Relaxed surfaces of Cd4TiO2F8 (P4/nmm)

Miller indices refer to the conventional cell with roughly a = 3.8 Å, c = 27.4 Å. A slab's termination, or an adsorbate's site, needn't be the most stable one. Unless it was free, the lattice is the bulk crystal's, which may come from another functional.

A (001) slab (8 Cd, 16 F, 4 O and 2 Ti atoms), relaxed in r2SCAN+rVV10:
30
Lattice="3.7481 0 0 0 3.7481 0 0 0 41.2305" pbc="T T F"
F 0.937 0.937 7.367
Ti 0.937 0.937 9.104
O 2.811 0.937 9.645
O 0.937 2.811 9.645
Cd 2.811 2.811 11.108
F 2.811 0.937 12.484
F 0.937 2.811 12.484
Cd 0.937 0.937 13.843
F 2.811 0.937 15.197
F 0.937 2.811 15.197
Cd 2.811 2.811 16.551
F 2.811 0.937 17.906
F 0.937 2.811 17.906
Cd 0.937 0.937 19.261
F 2.811 0.937 20.615
F 0.937 2.811 20.615
Cd 2.811 2.811 21.97
F 2.811 0.937 23.325
F 0.937 2.811 23.325
Cd 0.937 0.937 24.679
F 2.811 0.937 26.034
F 0.937 2.811 26.034
Cd 2.811 2.811 27.388
F 2.811 0.937 28.746
F 0.937 2.811 28.746
Cd 0.937 0.937 30.122
O 2.811 0.937 31.586
O 0.937 2.811 31.586
Ti 2.811 2.811 32.126
F 2.811 2.811 33.863

A (001) slab (16 Cd, 32 F, 8 O and 4 Ti atoms), relaxed in r2SCAN+rVV10 with the first 32 atoms held:
60
Lattice="3.7481 0 0 0 3.7481 0 0 0 68.0586" pbc="T T F"
F 2.811 0.937 20.615
F 0.937 2.811 20.615
Cd 2.811 2.811 21.975
F 2.811 0.937 23.335
F 0.937 2.811 23.335
Cd 0.937 0.937 24.695
F 2.811 0.937 26.055
F 0.937 2.811 26.055
Cd 2.811 2.811 27.414
F 2.811 0.937 28.776
F 0.937 2.811 28.776
Cd 0.937 0.937 30.157
O 2.811 0.937 31.613
O 0.937 2.811 31.613
Ti 2.811 2.811 32.144
F 2.811 2.811 33.88
F 0.937 0.937 34.178
Ti 0.937 0.937 35.915
O 2.811 0.937 36.446
O 0.937 2.811 36.446
Cd 2.811 2.811 37.901
F 2.811 0.937 39.283
F 0.937 2.811 39.283
Cd 0.937 0.937 40.644
F 2.811 0.937 42.004
F 0.937 2.811 42.004
Cd 2.811 2.811 43.363
F 2.811 0.937 44.723
F 0.937 2.811 44.723
Cd 0.937 0.937 46.083
F 2.811 0.937 47.443
F 0.937 2.811 47.443
F 0.937 0.937 7.367
Ti 0.937 0.937 9.104
O 2.811 0.937 9.645
O 0.937 2.811 9.645
Cd 2.811 2.811 11.108
F 2.811 0.937 12.484
F 0.937 2.811 12.484
Cd 0.937 0.937 13.843
F 2.811 0.937 15.197
F 0.937 2.811 15.197
Cd 2.811 2.811 16.551
F 2.811 0.937 17.906
F 0.937 2.811 17.906
Cd 0.937 0.937 19.261
Cd 2.811 2.811 48.798
F 2.811 0.937 50.153
F 0.937 2.811 50.153
Cd 0.937 0.937 51.507
F 2.811 0.937 52.862
F 0.937 2.811 52.862
Cd 2.811 2.811 54.216
F 2.811 0.937 55.574
F 0.937 2.811 55.574
Cd 0.937 0.937 56.95
O 2.811 0.937 58.414
O 0.937 2.811 58.414
Ti 2.811 2.811 58.955
F 2.811 2.811 60.691
